Relaxed structures: P3121 BaZnO2(01-12) on F-43m InP(100)

1 cell of BaZnO2(01-12) on 4 of InP(100), with [2-1-10] along [001]; the film is strained by +0.4% and −3.2% in the plane and +1.3% along its normal. The learned potential PET-MAD placed the film on the substrate, for up to three pairs of terminations. DFT then relaxed up to 6 Å on each side of the interface, with the rest of the substrate held and the rest of the film rigid, and the same atoms of each slab alone.

The interface (21 Ba, 32 In, 42 O, 32 P and 21 Zn atoms), relaxed in r2SCAN+rVV10:
148
Lattice="4.162 4.162 0 -8.3241 8.3241 0 0 0 56" pbc="T T F"
In -0.001 0.005 7.117
In -4.163 4.167 7.117
P 0.001 2.387 7.325
P 0.001 5.946 7.322
P -4.161 6.549 7.325
P -4.161 10.108 7.322
In -2.08 6.242 8.877
In 2.078 6.243 8.878
In -6.242 10.404 8.877
In -2.084 10.405 8.878
P -2.088 4.161 10.366
P 2.088 4.16 10.366
P -6.25 8.323 10.366
P -2.074 8.322 10.366
In 0 0 11.829
In -4.162 4.162 11.829
In 0 4.162 11.829
In -4.162 8.324 11.829
P 0 2.081 13.301
P -4.162 6.243 13.301
P 0 6.243 13.301
P -4.162 10.405 13.301
In -2.081 2.081 14.772
In 2.081 2.081 14.772
In -6.243 6.243 14.772
In -2.081 6.243 14.772
P -2.081 4.162 16.244
P 2.081 4.162 16.244
P -6.243 8.324 16.244
P -2.081 8.324 16.244
In 0 0 17.715
In -4.162 4.162 17.715
In 0 4.162 17.715
In -4.162 8.324 17.715
P 0 2.081 19.187
P -4.162 6.243 19.187
P 0 6.243 19.187
P -4.162 10.405 19.187
In -2.081 2.081 20.658
In 2.081 2.081 20.658
In -6.243 6.243 20.658
In -2.081 6.243 20.658
P -2.081 4.162 22.13
P 2.081 4.162 22.13
P -6.243 8.324 22.13
P -2.081 8.324 22.13
In 0 0 23.601
In -4.162 4.162 23.601
In 0 4.162 23.601
In -4.162 8.324 23.601
P 0.112 2.078 25.022
P -0.052 6.24 25.025
P -4.245 6.269 25.11
P -4.136 10.38 25.128
In -2.029 2.079 26.326
In -2.138 6.283 26.519
In -6.211 10.367 26.627
In -2.118 10.406 26.711
P -2.332 4.079 27.849
P 2.342 4.245 27.894
P -1.786 8.252 28.179
P -6.489 8.374 28.304
In -0.014 4.493 28.442
In -4.11 8.072 29.045
O -0.339 5.697 30.205
O -3.77 6.316 30.277
Zn -1.945 6.812 30.424
Zn -6.08 9.629 30.74
Ba -3.34 3.847 30.868
Ba 3.304 4.942 30.863
O -4.267 9.19 30.878
O 1.633 3.03 30.972
Ba -6.238 6.247 31.001
Zn 0.231 4.265 31.383
O -1.172 3.122 31.977
O -1.623 7.803 32.068
O -7.053 8.587 32.234
O 1.131 5.066 32.961
Ba -4.066 8.358 33.45
Zn -2.109 2.45 33.559
O -5.66 6.335 33.594
Ba 1.382 2.609 33.739
Zn -0.93 8.702 33.72
Ba -1.273 5.597 33.822
O -3.296 4.013 33.898
Zn -7.165 7.577 33.911
O -4.461 10.755 34.66
O -0.923 2.599 35.051
O -2.066 7.898 35.205
O -6.372 8.528 35.519
Zn -5.418 9.995 36.291
O -0.722 5.488 36.382
Ba -3.299 3.397 36.463
Zn -0.159 3.697 36.522
Ba -1.954 10.24 36.513
Ba -0.459 0.571 36.584
O 1.639 3.154 36.682
Zn -2.205 6.766 36.749
O -3.689 5.837 37.511
O -4.262 10.133 37.82
O -1.248 2.917 38.039
O -1.392 7.71 38.353
Zn -4.6 5.015 39.125
O 0.097 0.507 39.216
Ba 1.681 2.578 39.296
Ba -1.135 5.26 39.347
Ba -3.802 8.076 39.418
Zn -3.503 11.203 39.356
O -5.867 6.497 39.516
Zn -1.386 1.786 39.583
O 1.291 5.018 40.345
O -3.443 5.153 40.654
O -4.591 10.423 40.873
O -0.573 2.729 41.187
Zn 0.381 4.196 41.958
O -3.247 8.013 42.05
Ba -5.825 5.922 42.13
Ba 3.845 4.442 42.181
Zn -2.684 6.222 42.19
Ba -2.984 3.096 42.251
O -0.886 5.679 42.35
Zn -4.73 9.292 42.417
O -6.215 8.362 43.179
O 1.537 4.334 43.488
O -3.759 5.458 43.686
O -3.926 10.237 43.988
Zn -7.128 7.501 44.809
Ba 1.93 2.269 44.905
O -2.422 3.059 44.88
Ba -0.876 5.184 44.991
Zn 2.278 5.432 45.042
Ba -3.642 7.75 45.015
O -0.106 0.644 45.16
Zn -3.914 4.348 45.248
O -1.275 7.612 45.876
O -6.111 7.557 46.437
O 1.251 4.668 46.626
O -3.096 5.337 46.822
Zn -5.137 8.902 47.528
O -5.949 10.526 47.544
Ba 4.036 4.206 47.714
Zn -2.168 6.74 47.707
Zn 0.731 3.285 47.755
O -3.475 8.279 47.794
Ba -2.859 2.872 47.906
Ba -5.466 5.473 48.106
O -0.524 2.303 48.56
O -0.891 7.322 48.893

The strained slab of P3121 BaZnO2(01-12) alone (21 Ba, 42 O and 21 Zn atoms), relaxed in r2SCAN+rVV10:
84
Lattice="4.162 4.162 0 -8.3241 8.3241 0 0 0 33.6" pbc="T T F"
O 0.932 5.494 7.269
O -4.084 5.852 7.594
Ba -0.903 0.92 8.047
Ba -3.501 3.52 8.275
O 1.901 2.914 8.357
Zn -3.084 7.103 8.389
Ba -2.171 10.421 8.45
Zn 0.35 4.215 8.463
O -4.17 8.741 8.606
Zn -5.785 9.576 8.599
O -1.051 3.256 9.33
O -1.713 7.631 9.529
O -7.127 8.598 9.7
O 1.199 5.105 10.272
Zn -2.037 2.448 10.915
O -5.748 6.276 11
Ba 1.367 2.729 11.138
Zn -0.955 8.658 11.121
Ba -1.215 5.507 11.176
Ba -4.125 8.324 11.244
O -3.328 3.948 11.286
Zn -7.216 7.59 11.341
O -4.481 10.788 12.148
O -0.917 2.625 12.464
O -2.062 7.893 12.652
O -6.368 8.524 12.966
Zn -5.414 9.991 13.738
O -0.718 5.484 13.829
Ba -3.296 3.392 13.909
Ba -0.455 0.566 14.031
Zn -0.155 3.692 13.969
Ba -1.95 10.236 13.96
O 1.643 3.149 14.129
Zn -2.201 6.762 14.196
O -3.685 5.832 14.958
O -4.258 10.129 15.267
O -1.244 2.913 15.486
O -1.388 7.705 15.8
Zn -4.596 5.01 16.572
O 0.101 0.503 16.663
Ba 1.685 2.574 16.743
Ba -1.131 5.255 16.794
Zn -3.499 11.198 16.803
Ba -3.799 8.072 16.864
Zn -1.383 1.782 17.03
O -5.863 6.493 16.963
O 1.295 5.014 17.792
O -3.439 5.148 18.101
O -4.587 10.418 18.32
O -0.569 2.725 18.634
Zn 0.385 4.192 19.405
O -3.243 8.009 19.497
Ba 3.849 4.437 19.628
Ba -5.821 5.918 19.577
Zn -2.681 6.218 19.637
Ba -2.98 3.092 19.698
O -0.882 5.674 19.797
Zn -4.726 9.287 19.864
O -6.211 8.358 20.626
O 1.541 4.33 20.935
O -3.756 5.453 21.133
O -3.922 10.233 21.435
O -2.418 3.054 22.326
Zn -7.124 7.497 22.256
Ba 1.934 2.264 22.352
Ba -0.872 5.18 22.438
Zn 2.282 5.428 22.489
Ba -3.638 7.746 22.462
O -0.102 0.639 22.607
Zn -3.91 4.344 22.695
O -1.271 7.607 23.323
O -6.107 7.553 23.884
O 1.255 4.663 24.073
O -3.092 5.332 24.269
Zn -5.134 8.898 24.975
O -5.945 10.522 24.991
Zn 0.735 3.28 25.202
Ba 4.04 4.201 25.161
Zn -2.164 6.736 25.154
O -3.471 8.275 25.241
Ba -2.855 2.868 25.353
Ba -5.462 5.468 25.553
O -0.52 2.299 26.007
O -0.887 7.318 26.34

The interface (21 Ba, 32 In, 42 O, 32 P and 21 Zn atoms), relaxed in r2SCAN+rVV10:
148
Lattice="4.162 4.162 0 -8.3241 8.3241 0 0 0 57.6" pbc="T T F"
P 0.004 6.188 6.963
P -4.158 10.35 6.963
In -1.606 6.25 8.786
In 1.603 6.253 8.796
In -5.768 10.412 8.786
In -2.56 10.415 8.796
P -2.086 4.17 10.197
P 2.081 4.167 10.194
P -6.248 8.332 10.197
P -2.081 8.329 10.194
In -0.003 0.025 11.693
In -0.002 4.137 11.688
In -4.165 4.187 11.693
In -4.164 8.3 11.688
P 0 2.081 13.157
P -4.162 6.243 13.157
P 0 6.243 13.157
P -4.162 10.405 13.157
In -2.081 2.081 14.629
In 2.081 2.081 14.629
In -6.243 6.243 14.629
In -2.081 6.243 14.629
P -2.081 4.162 16.1
P 2.081 4.162 16.1
P -6.243 8.324 16.1
P -2.081 8.324 16.1
In 0 0 17.572
In -4.162 4.162 17.572
In 0 4.162 17.572
In -4.162 8.324 17.572
P 0 2.081 19.043
P -4.162 6.243 19.043
P 0 6.243 19.043
P -4.162 10.405 19.043
In -2.081 2.081 20.515
In 2.081 2.081 20.515
In -6.243 6.243 20.515
In -2.081 6.243 20.515
P -2.081 4.162 21.986
P 2.081 4.162 21.986
P -6.243 8.324 21.986
P -2.081 8.324 21.986
In 0 0 23.458
In -4.162 4.162 23.458
In 0 4.162 23.458
In -4.162 8.324 23.458
P 0 2.081 24.929
P -4.162 6.243 24.929
P 0 6.243 24.929
P -4.162 10.405 24.929
In -6.257 10.31 26.318
In 2.037 6.257 26.407
In -2.032 10.345 26.438
In -2.065 6.338 26.455
P 2.042 4.07 27.743
P -2.107 4.224 27.886
P -6.129 8.312 27.858
P -2.003 8.364 28.098
In -0.01 3.443 29.058
In -4.13 12.092 29.132
In -4.159 9.246 29.247
In -4.01 4.745 29.514
P -0.796 1.578 30.471
O -4.172 8.299 31.206
P -4.031 6.578 31.27
O -3.762 3.941 31.481
Zn -2.3 5.258 32.282
Zn 0.083 2.387 32.465
O -0.775 4.098 32.694
Ba 0.968 6.03 32.712
Ba -1.876 8.735 32.692
Ba -4.442 11.656 32.672
O 1.872 1.902 32.866
Zn -5.401 8.592 32.85
O -6.308 7.151 33.712
O -1.831 6.376 33.915
O -0.781 1.214 34.084
O -4.215 9.254 34.327
Ba -1.102 4.057 35.347
O 0.993 6.646 35.306
Zn -2.878 10.265 35.252
Zn -0.816 7.179 35.446
Ba -3.941 6.872 35.463
O -1.377 8.989 35.548
Ba -6.755 9.588 35.465
Zn 2.28 5.166 35.658
O 1.338 3.698 36.44
O -6.898 7.226 36.776
O -1.585 6.103 36.955
O -0.955 1.796 37.268
Zn 0.512 2.751 38.04
O -3.995 7.447 38.132
Ba -1.924 9.031 38.212
Ba 0.757 6.215 38.263
Zn -5.786 8.009 38.271
Ba -4.75 11.872 38.333
O -6.329 9.807 38.431
Zn -2.716 5.964 38.499
O -3.646 4.479 39.261
O 0.65 3.907 39.57
O -6.566 6.921 39.788
O -1.773 6.777 40.102
Zn -0.306 7.731 40.874
Ba 1.42 1.525 41.046
O 3.511 4.103 40.965
Zn 1.72 4.666 41.105
Ba -4.223 7.033 41.096
Ba -1.406 4.366 41.167
O 1.176 6.464 41.265
Zn -3.535 10.944 41.333
O -4.465 9.46 42.095
O -4.33 4.725 42.404
O 0.94 3.577 42.622
O -6.753 7.595 42.936
Zn -5.286 8.549 43.708
O -1.47 4.921 43.799
Ba 3.283 3.69 43.93
Zn -3.261 5.484 43.939
Ba 0.601 6.506 43.88
Ba -2.225 9.346 44.001
O -3.804 7.282 44.099
Zn -0.191 3.438 44.166
O -1.121 1.954 44.928
O -5.149 9.706 45.237
O -4.025 4.409 45.436
O 0.754 4.243 45.738
Zn 2.18 5.203 46.559
O -2.262 9.908 46.629
Ba 1.11 1.775 46.654
Ba -4.299 7.293 46.741
Ba -1.733 4.527 46.765
Zn -4.05 10.447 46.791
O 3.647 3.901 46.91
Zn -0.973 8.416 46.997
O -1.871 6.894 47.626
O -1.926 2.058 48.186
O -4.815 9.419 48.376
O -4.146 5.073 48.571
O 1.043 2.219 49.293
Zn -0.581 3.031 49.277
Ba 3.047 3.881 49.463
O -1.204 4.694 49.544
Zn -2.743 6 49.456
Zn -6.198 8.9 49.504
Ba -2.448 9.472 49.656
Ba 0.152 6.865 49.855
O -7.18 7.644 50.309
O -2.16 7.278 50.642
